Relaxed structures from a DFT study of an O vacancy holding one H in amorphous In-Ga-Zn oxide (In:Ga:Zn = 1:4:1)

They can include metastable forms and reference structures, such as a clean host or a free molecule. Learned potentials proposed many of the starting structures, and made any amorphous part.

A periodic cell (Ga48HIn12O101Zn12, charge +1), relaxed in r2SCAN:
174
Lattice="12.8583 0 0 0 12.8583 0 0 0 12.8583" pbc="T T T"
O 2.603 10.958 0.005
Ga 11.891 8.168 0.117
Ga 6.161 10.162 0.124
In 1.755 0.02 0.317
Ga 9.664 2.438 0.271
Ga 6.461 6.703 0.363
Ga 3.422 5.172 0.564
O 10.987 6.499 0.628
O 7.46 11.469 0.626
O 6.006 1.192 0.71
O 8.124 5.858 0.737
O 11.167 1.604 0.908
O 6.727 8.51 0.88
Zn 11.618 12.48 0.907
O 4.148 3.466 0.995
O 1.5 2.116 1.212
Ga 5.053 12.443 1.272
Zn 7.014 4.297 1.516
Ga 9.013 11.373 1.631
O 3.44 0.42 1.749
O 8.585 2.869 1.718
O 5.118 10.59 1.656
O 2.027 8.891 1.758
O 0.492 12.202 1.832
Ga 3.148 2.305 2.004
In 12.546 2.75 1.979
O 5.898 5.958 1.99
O 11.771 8.787 1.975
O 2.986 5.767 2.311
Zn 3.607 9.704 2.342
Zn 7.067 1.523 2.377
Ga 11.299 6.005 2.361
O 11.052 4.193 2.55
O 10.585 11.939 2.535
Ga 0.591 8.225 2.646
O 8.845 9.714 2.58
O 0.195 6.402 2.803
In 6.844 8.781 2.928
O 8.243 12.797 3.005
O 6.438 3.18 3.086
Ga 4.569 6.446 3.12
O 5.644 0.017 3.191
Ga 9.415 3.549 3.195
Ga 10.358 8.876 3.19
O 10.13 7.029 3.414
Ga 1.599 5.411 3.537
O 4.661 8.296 3.465
Ga 0.348 12.854 3.483
O 11.934 1.34 3.585
O 0.93 3.696 3.591
Ga 10.035 0.445 3.68
O 3.673 2.466 3.793
In 3.742 0.06 4.028
O 3.403 10.731 4.127
Ga 6.975 11.973 4.1
Ga 5.175 3.545 4.278
O 0.658 8.805 4.339
O 1.801 0.594 4.414
O 9.61 2.134 4.395
O 8.586 4.641 4.356
O 6.378 10.25 4.405
O 4.673 5.291 4.549
Ga 8.76 6.405 4.505
O 7.258 7.464 4.493
Zn 1.58 10.424 4.712
Zn 1.827 2.54 4.834
O 12.847 11.639 4.858
Ga 4.698 9.586 5.034
Zn 11.707 2.537 5.122
O 2.149 6.253 5.079
O 10.621 9.322 5.056
O 10.006 12.341 5.314
Ga 11.235 10.989 5.457
O 11.01 4.095 5.924
O 7.258 12.467 5.885
O 4.511 0.474 5.961
Zn 9.203 3.275 6.035
O 5.405 3.115 6.133
In 1.123 7.795 6.117
O 9.13 7.063 6.232
O 4.676 8.163 6.306
In 3.863 6.105 6.356
O 12.078 6.987 6.357
O 12.599 1.641 6.523
Ga 10.617 8.055 6.521
O 2.331 2.619 6.646
O 1.681 9.834 6.562
In 7.142 7.55 6.71
O 4.582 10.697 6.689
Ga 4.005 2.014 6.807
Ga 5.663 12.192 6.812
Ga 8.903 12.725 6.782
In 0.411 12.652 6.905
Ga 11.746 5.269 7.076
O 5.861 5.94 7.074
O 8.136 4.302 7.209
O 11.802 11.194 7.222
Ga 6.338 4.166 7.327
O 9.267 1.539 7.408
Ga 2.867 10.772 7.548
O 0.566 4.824 7.623
O 2.279 7.162 7.75
O 2.255 12.462 7.732
O 6.63 9.19 7.999
O 9.078 11.297 7.966
In 0.624 2.759 8.087
O 3.632 4.818 8.066
Ga 4.828 8.779 8.1
O 10.678 8.729 8.257
O 10.555 5.817 8.377
Ga 10.699 10.562 8.531
O 6.296 12.38 8.511
O 4.402 1.895 8.594
Ga 8.892 5.124 8.736
Ga 1.967 5.418 8.667
O 7.724 6.621 8.798
O 3.387 9.635 8.903
Ga 9.987 2.197 8.972
O 11.544 3.149 9.001
O 0.472 0.869 9.179
O 5.949 4.062 9.215
In 7.467 10.71 9.239
Zn 5.823 6.001 9.277
Ga 4.022 3.54 9.417
O 4.624 7.449 9.422
Ga 2.14 8.194 9.508
H 0.595 8.603 9.46
Ga 5.262 0.611 9.626
O 2.007 3.553 9.59
Ga 2.067 0.014 9.729
O 8.852 3.505 9.694
In 11.094 7.227 9.847
O 3.869 12.322 9.8
O 2.119 6.409 10.223
O 11.056 11.022 10.25
O 1.45 11.177 10.195
O 10.572 0.981 10.312
Ga 7.965 7.498 10.445
O 8.376 9.257 10.441
Zn 7.253 3.285 10.694
O 12.299 5.793 10.749
Ga 12.394 1.225 10.777
Zn 11.56 4.017 10.79
O 9.33 6.284 10.809
O 7.979 12.052 10.758
O 6.182 1.486 10.932
In 3.718 10.755 11.122
Ga 12.74 11.015 11.099
O 3.935 3.231 11.248
O 6.475 6.9 11.32
Ga 4.612 7.764 11.285
O 2.853 8.701 11.326
O 2.219 1.069 11.379
Ga 1.954 2.989 11.441
O 5.415 9.476 11.404
Ga 9.61 12.674 11.368
O 0.056 2.792 11.536
O 10.845 8.404 11.514
Zn 9.789 9.957 11.551
Ga 1.003 6.067 11.655
O 12.625 12.676 11.983
Ga 6.973 0.133 12.158
O 10.18 3.94 12.223
O 5.315 11.947 12.258
O 8.665 1.092 12.372
O 6.64 3.808 12.43
Ga 5.245 2.644 12.469
O 1.877 4.662 12.502
O 12.854 9.856 12.494
Ga 9.589 5.657 12.555
O 4.407 6.553 12.696
O 0.758 7.449 12.821
Ga 1.729 9.228 12.8
O 10.071 11.453 12.774

A periodic cell (Ga48HIn12O101Zn12, charge +1), relaxed in HSE06:
174
Lattice="12.8583 0 0 0 12.8583 0 0 0 12.8583" pbc="T T T"
Ga 11.893 8.164 0.113
Ga 6.156 10.166 0.148
In 1.742 0.03 0.324
Ga 9.666 2.443 0.273
Ga 6.463 6.72 0.373
Ga 3.422 5.173 0.563
O 10.977 6.507 0.637
O 7.461 11.466 0.633
O 6.005 1.191 0.703
O 8.117 5.862 0.733
O 11.173 1.63 0.917
O 6.723 8.519 0.915
Zn 11.608 12.505 0.908
O 4.134 3.46 0.978
O 1.489 2.121 1.232
Ga 5.044 12.452 1.261
Zn 7.008 4.296 1.503
O 5.089 10.608 1.645
Ga 9.014 11.368 1.63
O 3.437 0.427 1.734
O 8.592 2.877 1.72
O 2.03 8.895 1.74
O 0.479 12.222 1.832
Ga 3.144 2.303 2.001
In 12.548 2.746 2.012
O 5.887 5.955 1.978
O 11.778 8.779 1.977
O 2.989 5.761 2.312
Zn 7.059 1.53 2.374
Ga 11.31 6.011 2.363
Zn 3.61 9.69 2.362
O 11.062 4.202 2.548
O 10.567 11.958 2.529
Ga 0.603 8.226 2.636
O 8.858 9.712 2.588
O 0.205 6.405 2.796
In 6.861 8.779 2.951
O 8.232 12.802 3.02
O 6.443 3.188 3.09
Ga 4.57 6.445 3.116
O 5.633 0.017 3.189
Ga 9.428 3.553 3.189
Ga 10.371 8.876 3.193
O 10.143 7.034 3.422
Ga 1.6 5.41 3.537
O 4.674 8.292 3.468
Ga 0.345 12.856 3.49
O 11.932 1.336 3.597
O 0.93 3.702 3.602
Ga 10.02 0.445 3.685
O 3.681 2.479 3.78
In 3.745 0.049 4.022
O 3.401 10.727 4.137
Ga 6.964 11.982 4.103
Ga 5.173 3.553 4.271
O 0.693 8.787 4.33
O 1.821 0.603 4.362
O 9.617 2.139 4.389
O 8.616 4.653 4.352
O 6.372 10.256 4.393
O 4.678 5.299 4.548
Ga 8.776 6.414 4.513
O 7.276 7.47 4.505
Zn 1.574 10.419 4.733
Zn 1.842 2.532 4.832
O 0.001 11.653 4.877
Ga 4.7 9.586 5.036
O 2.153 6.241 5.082
O 10.65 9.329 5.057
Zn 11.691 2.513 5.152
O 10.006 12.338 5.316
Ga 11.246 11.001 5.46
O 7.252 12.455 5.892
O 4.515 0.472 5.953
Zn 9.195 3.297 6.021
O 11.014 4.085 5.951
O 5.401 3.123 6.126
In 1.129 7.779 6.109
O 9.134 7.087 6.235
In 3.868 6.112 6.349
O 4.67 8.166 6.306
O 12.085 6.986 6.366
O 12.632 1.633 6.529
Ga 10.631 8.06 6.524
O 2.34 2.613 6.648
O 1.676 9.807 6.571
In 7.151 7.548 6.718
O 4.575 10.696 6.682
Ga 4.012 2.011 6.798
Ga 5.654 12.186 6.812
Ga 8.9 12.719 6.782
In 0.387 12.652 6.98
Ga 11.748 5.27 7.087
O 5.863 5.954 7.072
O 8.119 4.3 7.203
O 11.788 11.201 7.23
Ga 6.322 4.175 7.323
O 9.272 1.523 7.415
Ga 2.861 10.752 7.544
O 0.563 4.823 7.64
O 2.291 7.156 7.736
O 2.244 12.434 7.74
O 6.63 9.181 7.994
O 9.076 11.288 7.962
In 0.632 2.766 8.086
O 3.641 4.819 8.056
Ga 4.829 8.768 8.098
O 10.692 8.724 8.26
O 10.55 5.816 8.383
Ga 10.693 10.552 8.535
O 6.271 12.348 8.518
O 4.424 1.887 8.581
Ga 8.886 5.115 8.718
Ga 1.981 5.424 8.653
O 7.724 6.607 8.809
O 3.397 9.63 8.898
Ga 9.991 2.193 8.971
O 11.55 3.135 9.001
O 0.476 0.868 9.17
O 5.942 4.065 9.205
In 7.475 10.709 9.231
Zn 5.821 6.004 9.275
Ga 4.022 3.526 9.403
O 4.631 7.455 9.433
H 0.604 8.613 9.437
Ga 2.146 8.201 9.503
Ga 5.256 0.601 9.627
O 2.021 3.549 9.575
O 8.849 3.503 9.677
Ga 2.057 12.854 9.744
O 3.856 12.328 9.832
In 11.08 7.218 9.858
O 2.108 6.416 10.205
O 11.047 11.02 10.247
O 1.418 11.172 10.18
O 10.573 0.979 10.312
Ga 7.959 7.494 10.45
O 8.367 9.253 10.428
Zn 7.243 3.267 10.676
Ga 12.397 1.225 10.77
Zn 11.564 4.02 10.79
O 12.296 5.801 10.752
O 9.33 6.303 10.827
O 7.985 12.043 10.757
O 6.187 1.47 10.923
In 3.731 10.758 11.139
Ga 12.727 11.016 11.106
O 3.937 3.193 11.229
O 6.475 6.92 11.337
Ga 4.606 7.769 11.294
O 2.85 8.711 11.322
O 2.185 1.065 11.383
Ga 1.957 2.988 11.424
O 5.4 9.476 11.441
Ga 9.609 12.675 11.369
O 0.063 2.793 11.511
O 10.855 8.409 11.509
Zn 9.783 9.953 11.541
Ga 1.006 6.072 11.643
O 12.612 12.679 11.977
Ga 6.978 0.129 12.155
O 10.167 3.944 12.218
O 5.326 11.948 12.258
O 8.671 1.092 12.373
O 6.637 3.795 12.418
Ga 5.243 2.641 12.464
O 1.893 4.668 12.475
O 12.849 9.851 12.49
Ga 9.585 5.659 12.562
O 4.402 6.551 12.691
O 0.755 7.449 12.809
Ga 1.724 9.239 12.789
O 2.578 10.978 12.835
O 10.063 11.454 12.771

A periodic cell (Ga48HIn12O101Zn12, net moment 1 μB), relaxed in r2SCAN:
174
Lattice="12.8583 0 0 0 12.8583 0 0 0 12.8583" pbc="T T T"
Ga 11.878 8.14 0.08
Ga 6.13 10.179 0.134
Ga 9.67 2.455 0.294
Ga 6.471 6.704 0.347
In 1.736 0.007 0.35
Ga 3.43 5.168 0.566
O 11.008 6.458 0.602
O 7.433 11.487 0.61
O 5.992 1.204 0.734
O 8.138 5.874 0.687
O 11.18 1.598 0.88
O 6.681 8.516 0.875
Zn 11.604 12.461 0.88
O 4.128 3.461 1.03
O 1.489 2.111 1.183
Ga 5.026 12.457 1.292
Zn 7.043 4.315 1.533
Ga 8.995 11.347 1.571
O 8.601 2.886 1.748
O 2.025 8.874 1.723
O 5.087 10.601 1.672
O 3.416 0.42 1.754
O 0.445 12.192 1.848
O 11.787 8.758 1.94
Ga 3.104 2.304 2.045
In 12.548 2.694 2.029
O 5.934 5.978 2
O 2.999 5.781 2.308
Ga 11.308 5.968 2.337
Zn 7.065 1.534 2.394
Zn 3.565 9.716 2.361
O 8.821 9.686 2.502
O 10.524 11.944 2.468
O 11.065 4.162 2.566
Ga 0.603 8.206 2.635
O 0.199 6.379 2.801
In 6.826 8.774 2.927
O 8.204 12.801 3.017
O 6.45 3.194 3.101
Ga 4.584 6.444 3.12
Ga 10.341 8.849 3.111
O 5.602 0.018 3.209
Ga 9.44 3.529 3.24
O 10.095 6.993 3.337
O 0.994 3.655 3.541
Ga 1.61 5.384 3.528
O 4.65 8.296 3.456
Ga 0.261 12.762 3.542
O 11.878 1.29 3.613
Ga 10.002 0.412 3.676
O 3.685 2.455 3.82
In 3.7 0.048 4.046
Ga 6.94 11.975 4.102
O 3.342 10.713 4.174
O 1.766 0.605 4.282
Ga 5.177 3.538 4.292
O 0.805 8.745 4.327
O 9.582 2.108 4.436
O 8.608 4.637 4.394
O 6.348 10.25 4.409
Ga 8.764 6.414 4.492
O 7.258 7.469 4.499
O 4.702 5.296 4.551
Zn 1.505 10.444 4.838
Zn 1.767 2.475 4.862
O 10.616 9.273 4.931
O 12.747 11.544 4.883
Ga 4.665 9.58 5.025
O 2.152 6.175 5.096
Zn 11.603 2.343 5.272
O 9.991 12.339 5.325
Ga 11.169 10.919 5.599
O 7.21 12.477 5.886
O 4.46 0.482 5.988
O 11.036 4.027 5.956
Zn 9.18 3.359 6.064
In 1.129 7.729 6.112
O 5.442 3.133 6.159
O 9.158 7.058 6.213
O 12.071 6.951 6.295
O 4.643 8.177 6.297
In 3.877 6.092 6.361
Ga 10.64 8.084 6.447
O 12.681 1.511 6.565
O 2.353 2.706 6.634
In 7.186 7.555 6.732
O 1.525 9.798 6.697
O 4.508 10.703 6.722
Ga 4.007 2.055 6.811
Ga 5.615 12.193 6.822
Ga 8.86 12.784 6.754
Ga 11.731 5.259 7.074
O 5.866 5.965 7.087
O 8.167 4.375 7.293
O 9.26 1.587 7.396
Ga 6.37 4.196 7.366
In 0.017 12.516 7.441
O 0.555 4.814 7.631
Ga 2.757 10.819 7.574
O 2.315 7.113 7.736
O 2.11 12.49 7.761
Ga 4.834 8.885 8.047
O 6.643 9.252 7.951
O 9.142 11.416 7.974
In 0.638 2.741 8.064
O 3.657 4.812 8.091
O 10.743 8.822 8.149
Ga 10.888 10.714 8.234
O 10.6 5.876 8.392
O 6.309 12.398 8.494
O 4.423 1.916 8.599
Ga 1.968 5.363 8.666
H 0.29 9.107 8.739
O 7.72 6.692 8.786
Ga 8.943 5.203 8.859
O 3.359 9.657 8.888
Ga 9.97 2.219 8.981
O 11.54 3.147 8.991
In 7.543 10.751 9.198
O 0.467 0.924 9.286
O 5.958 4.112 9.254
Zn 5.817 6.067 9.267
Ga 4.044 3.549 9.446
O 4.588 7.522 9.408
O 0.44 8.447 9.429
Ga 2.338 8.079 9.49
Ga 5.285 0.623 9.622
O 2.014 3.522 9.593
O 8.851 3.514 9.727
In 11.326 7.352 9.747
Ga 2.095 0.053 9.75
O 3.889 12.333 9.777
O 11.153 10.934 10.077
O 2.145 6.344 10.228
O 1.488 11.196 10.188
O 10.554 0.982 10.326
Ga 8.015 7.536 10.439
O 8.356 9.303 10.45
Zn 7.247 3.317 10.725
O 9.316 6.235 10.732
O 7.932 12.115 10.741
Zn 11.564 4.029 10.774
O 12.301 5.791 10.758
Ga 12.358 1.24 10.86
O 6.164 1.513 10.947
Ga 12.753 10.993 11.041
In 3.693 10.77 11.111
O 3.932 3.251 11.273
O 6.491 6.943 11.295
Ga 4.65 7.789 11.302
O 2.86 8.678 11.315
O 2.244 1.066 11.413
O 5.395 9.51 11.412
Zn 9.902 9.979 11.387
Ga 9.546 12.722 11.385
Ga 1.952 2.978 11.464
O 10.771 8.318 11.509
O 0.052 2.812 11.565
Ga 1.003 6.042 11.656
O 12.629 12.641 11.977
Ga 6.932 0.153 12.168
O 10.177 3.934 12.212
O 5.276 11.97 12.277
O 8.631 1.119 12.416
O 12.829 9.829 12.438
Ga 5.228 2.656 12.505
O 6.623 3.821 12.463
O 1.883 4.657 12.518
Ga 9.604 5.665 12.495
O 4.438 6.532 12.682
O 10.066 11.448 12.69
O 0.756 7.437 12.802
Ga 1.708 9.212 12.772
O 2.574 10.945 12.852

A periodic cell (Ga48HIn12O101Zn12, net moment 1 μB), relaxed in HSE06:
174
Lattice="12.8583 0 0 0 12.8583 0 0 0 12.8583" pbc="T T T"
Ga 11.878 8.13 0.071
Ga 6.12 10.184 0.157
Ga 9.669 2.461 0.299
In 1.726 0.019 0.356
Ga 6.468 6.724 0.353
Ga 3.434 5.17 0.568
O 10.993 6.461 0.604
O 7.435 11.483 0.618
O 5.99 1.202 0.732
O 8.126 5.882 0.676
O 11.185 1.629 0.892
O 6.675 8.527 0.909
Zn 11.594 12.494 0.878
O 4.117 3.455 1.013
O 1.478 2.116 1.216
Ga 5.018 12.465 1.289
Zn 7.037 4.317 1.52
Ga 9.001 11.332 1.555
O 3.413 0.427 1.747
O 2.025 8.879 1.706
O 5.062 10.617 1.666
O 8.607 2.9 1.752
O 0.434 12.22 1.841
O 11.793 8.743 1.937
Ga 3.106 2.303 2.041
O 5.919 5.975 1.986
In 12.548 2.692 2.063
O 3.003 5.775 2.312
Ga 11.315 5.97 2.331
Zn 7.061 1.541 2.394
Zn 3.567 9.701 2.376
O 10.497 11.976 2.449
O 8.837 9.681 2.499
O 11.072 4.168 2.568
Ga 0.612 8.198 2.62
O 0.207 6.374 2.788
In 6.841 8.777 2.948
O 8.187 12.817 3.043
O 6.449 3.201 3.104
Ga 4.586 6.443 3.118
Ga 10.351 8.84 3.108
O 5.584 0.015 3.214
Ga 9.451 3.534 3.24
O 10.104 6.99 3.336
Ga 1.611 5.383 3.531
O 4.663 8.292 3.459
Ga 0.26 12.767 3.541
O 11.877 1.288 3.626
O 0.988 3.663 3.562
Ga 9.984 0.413 3.681
O 3.686 2.464 3.811
In 3.696 0.036 4.05
Ga 6.926 11.988 4.11
O 3.341 10.708 4.18
O 1.774 0.598 4.271
Ga 5.174 3.544 4.29
O 0.842 8.712 4.314
O 9.59 2.115 4.434
O 8.629 4.65 4.391
O 6.342 10.257 4.398
Ga 8.779 6.423 4.499
O 7.279 7.481 4.51
O 4.703 5.301 4.551
Zn 1.493 10.424 4.836
O 12.741 11.522 4.844
Zn 1.786 2.468 4.86
O 10.635 9.267 4.919
Ga 4.665 9.582 5.025
O 2.157 6.163 5.102
Zn 11.588 2.321 5.302
O 9.993 12.339 5.325
Ga 11.176 10.919 5.596
O 7.207 12.465 5.898
O 4.468 0.48 5.983
O 11.04 4.019 5.981
Zn 9.177 3.382 6.06
In 1.136 7.715 6.106
O 5.441 3.143 6.156
O 9.165 7.08 6.214
O 12.08 6.954 6.307
O 4.626 8.183 6.293
In 3.884 6.101 6.355
Ga 10.655 8.095 6.446
O 12.691 1.506 6.585
O 2.361 2.688 6.639
In 7.203 7.553 6.746
O 1.525 9.778 6.689
O 4.502 10.702 6.718
Ga 4.019 2.052 6.807
Ga 5.609 12.185 6.827
Ga 8.865 12.779 6.754
Ga 11.735 5.262 7.081
O 5.869 5.982 7.081
O 8.155 4.378 7.297
O 9.264 1.576 7.404
Ga 6.36 4.211 7.363
In 0.016 12.528 7.483
O 0.553 4.81 7.647
Ga 2.746 10.801 7.569
O 2.322 7.109 7.726
O 2.106 12.467 7.78
O 6.64 9.243 7.944
Ga 4.83 8.877 8.04
O 9.14 11.411 7.973
In 0.644 2.745 8.066
O 3.666 4.812 8.078
O 10.756 8.816 8.151
Ga 10.888 10.707 8.228
O 10.603 5.872 8.401
O 6.284 12.366 8.506
O 4.448 1.911 8.59
Ga 1.982 5.366 8.653
H 0.28 9.095 8.732
O 7.719 6.686 8.791
Ga 8.944 5.202 8.86
O 3.358 9.649 8.878
Ga 9.974 2.218 8.981
O 11.548 3.13 9.005
O 5.951 4.12 9.244
In 7.552 10.751 9.19
O 0.483 0.935 9.292
Zn 5.818 6.075 9.268
Ga 4.047 3.54 9.433
O 4.592 7.529 9.414
O 0.439 8.429 9.407
Ga 2.335 8.082 9.482
Ga 5.282 0.613 9.627
O 2.03 3.522 9.58
O 8.848 3.512 9.714
In 11.334 7.347 9.747
Ga 2.088 0.04 9.769
O 3.881 12.341 9.815
O 11.152 10.933 10.071
O 2.142 6.349 10.212
O 1.472 11.193 10.192
O 10.552 0.984 10.331
Ga 8.011 7.535 10.44
O 8.348 9.301 10.433
Zn 7.238 3.304 10.708
O 9.306 6.237 10.736
O 7.936 12.107 10.742
Zn 11.569 4.034 10.783
O 12.304 5.798 10.763
Ga 12.359 1.249 10.853
O 6.171 1.498 10.943
Ga 12.742 11.003 11.046
In 3.694 10.774 11.129
O 3.939 3.22 11.255
O 6.489 6.967 11.306
Ga 4.639 7.794 11.305
O 2.851 8.686 11.307
O 2.225 1.067 11.426
Ga 1.959 2.98 11.447
O 5.372 9.51 11.45
Zn 9.904 9.972 11.366
Ga 9.544 12.723 11.385
O 10.776 8.311 11.499
O 0.064 2.817 11.551
Ga 1.012 6.046 11.646
O 12.617 12.651 11.971
Ga 6.936 0.147 12.171
O 10.163 3.937 12.209
O 5.285 11.971 12.284
O 8.638 1.115 12.423
O 12.822 9.821 12.426
Ga 5.229 2.652 12.5
O 6.622 3.808 12.453
O 1.904 4.663 12.493
Ga 9.594 5.667 12.495
O 4.434 6.534 12.677
O 10.059 11.443 12.68
O 0.754 7.436 12.792
Ga 1.699 9.222 12.762
O 2.55 10.962 12.835

A periodic cell (Ga48HIn12O101Zn12, charge -1), relaxed in r2SCAN:
174
Lattice="12.8583 0 0 0 12.8583 0 0 0 12.8583" pbc="T T T"
Ga 11.838 8.104 0.009
Ga 6.132 10.13 0.118
O 2.645 10.879 0.117
Ga 9.675 2.354 0.259
Ga 6.456 6.687 0.338
In 1.74 12.799 0.269
Ga 3.446 5.126 0.575
O 10.924 6.484 0.609
O 7.414 11.451 0.641
O 5.995 1.171 0.711
O 8.117 5.828 0.757
Zn 11.594 12.387 0.84
O 11.192 1.543 0.895
O 6.725 8.483 0.883
O 4.151 3.41 0.996
O 1.477 2.045 1.267
Ga 5.052 12.409 1.285
Zn 7.013 4.281 1.509
Ga 9.001 11.362 1.619
O 8.598 2.824 1.715
O 2.006 8.834 1.729
O 5.141 10.556 1.693
O 3.426 0.372 1.767
O 0.471 12.152 1.793
O 5.838 5.918 1.942
O 11.749 8.76 1.911
Ga 3.143 2.254 2.003
In 12.526 2.734 1.968
O 2.973 5.73 2.313
Ga 11.262 5.994 2.335
Zn 3.556 9.727 2.276
Zn 7.061 1.511 2.361
O 11.031 4.181 2.55
O 10.579 11.941 2.544
Ga 0.558 8.172 2.588
O 8.828 9.714 2.59
O 0.169 6.352 2.776
In 6.82 8.793 2.93
O 8.229 12.804 2.988
O 6.455 3.173 3.091
Ga 4.55 6.442 3.112
O 5.63 0.01 3.197
Ga 9.385 3.547 3.197
Ga 10.364 8.887 3.162
O 10.121 7.037 3.399
O 4.64 8.287 3.449
Ga 0.325 12.84 3.428
Ga 1.579 5.386 3.537
O 11.932 1.339 3.584
O 0.907 3.673 3.61
Ga 10.023 0.464 3.66
O 3.676 2.45 3.799
In 3.727 0.044 4.045
O 3.367 10.721 4.088
Ga 6.973 11.971 4.094
Ga 5.191 3.539 4.286
O 0.667 8.736 4.289
O 1.762 0.548 4.448
O 9.621 2.156 4.409
O 8.588 4.66 4.37
O 6.356 10.253 4.411
O 4.683 5.285 4.538
Ga 8.758 6.433 4.511
O 7.251 7.481 4.506
Zn 1.542 10.375 4.65
Zn 1.816 2.519 4.848
O 12.814 11.601 4.78
O 10.644 9.347 5.018
Ga 4.666 9.581 5.02
Zn 11.697 2.575 5.111
O 2.156 6.221 5.07
O 9.95 12.364 5.283
Ga 11.187 11.032 5.451
O 11.028 4.136 5.939
O 7.243 12.485 5.865
O 4.522 0.523 5.952
Zn 9.219 3.352 6.082
In 1.134 7.77 6.101
O 5.487 3.166 6.152
O 9.164 7.101 6.216
O 12.082 6.999 6.342
O 4.578 8.18 6.305
In 3.89 6.1 6.355
O 12.649 1.673 6.477
Ga 10.641 8.106 6.518
O 1.633 9.837 6.523
O 2.365 2.589 6.645
O 4.535 10.737 6.627
In 0.504 12.672 6.729
Ga 4.071 2.078 6.811
In 7.205 7.575 6.78
Ga 5.646 12.198 6.792
Ga 8.886 12.749 6.784
Ga 11.745 5.291 7.133
O 5.892 5.984 7.063
O 11.762 11.394 7.174
O 8.242 4.418 7.311
O 9.255 1.573 7.399
Ga 6.44 4.245 7.356
Ga 2.85 10.728 7.533
O 0.588 4.812 7.613
O 2.242 12.421 7.743
O 2.267 7.129 7.751
O 9.1 11.314 7.929
O 3.645 4.779 8.027
O 6.56 9.226 7.984
In 0.629 2.748 8.091
Ga 4.765 8.713 8.126
O 10.674 8.868 8.186
O 10.684 5.977 8.468
O 6.342 12.404 8.458
O 4.465 1.92 8.594
Ga 10.81 10.677 8.58
Ga 1.997 5.384 8.662
O 7.774 6.724 8.798
O 11.54 3.205 8.943
Ga 9.042 5.262 8.935
O 3.314 9.586 8.886
Ga 9.99 2.23 8.966
O 0.515 0.887 9.213
O 5.99 4.098 9.231
In 7.517 10.705 9.206
Ga 4.072 3.562 9.417
Zn 5.955 6.03 9.411
O 4.641 7.386 9.421
H 12.512 10.287 9.387
Ga 1.853 8.119 9.524
Ga 5.333 0.613 9.603
O 2.039 3.52 9.578
In 11.841 7.497 9.634
Ga 2.134 0.058 9.729
O 8.887 3.524 9.72
O 3.937 12.343 9.778
O 2.152 6.322 10.255
O 10.646 11.238 10.342
O 10.55 1.082 10.351
O 1.652 11.278 10.415
Ga 8.048 7.511 10.495
O 8.249 9.293 10.581
Zn 7.292 3.304 10.706
O 7.88 12.087 10.725
Ga 12.38 1.194 10.789
Zn 11.562 4.005 10.782
O 12.295 5.753 10.844
O 9.192 6.105 10.805
O 6.187 1.503 10.947
Ga 12.723 10.934 10.878
In 3.665 10.755 11.119
O 3.961 3.28 11.245
O 6.484 6.901 11.313
Ga 4.492 7.734 11.259
O 2.737 8.664 11.281
Ga 9.597 12.582 11.274
O 2.292 1.086 11.426
Ga 1.97 2.976 11.43
O 10.811 8.277 11.362
O 0.071 2.764 11.525
O 5.29 9.428 11.464
Zn 9.812 9.871 11.572
Ga 1.014 5.994 11.696
O 12.611 12.58 11.901
Ga 6.965 0.1 12.169
O 10.207 3.875 12.26
O 5.281 11.924 12.275
O 8.688 0.993 12.39
Ga 5.252 2.616 12.446
O 6.643 3.79 12.44
O 12.808 9.809 12.351
Ga 9.563 5.583 12.527
O 1.883 4.598 12.555
O 4.374 6.519 12.666
O 0.72 7.404 12.837
Ga 1.672 9.211 12.777
O 10.021 11.376 12.832
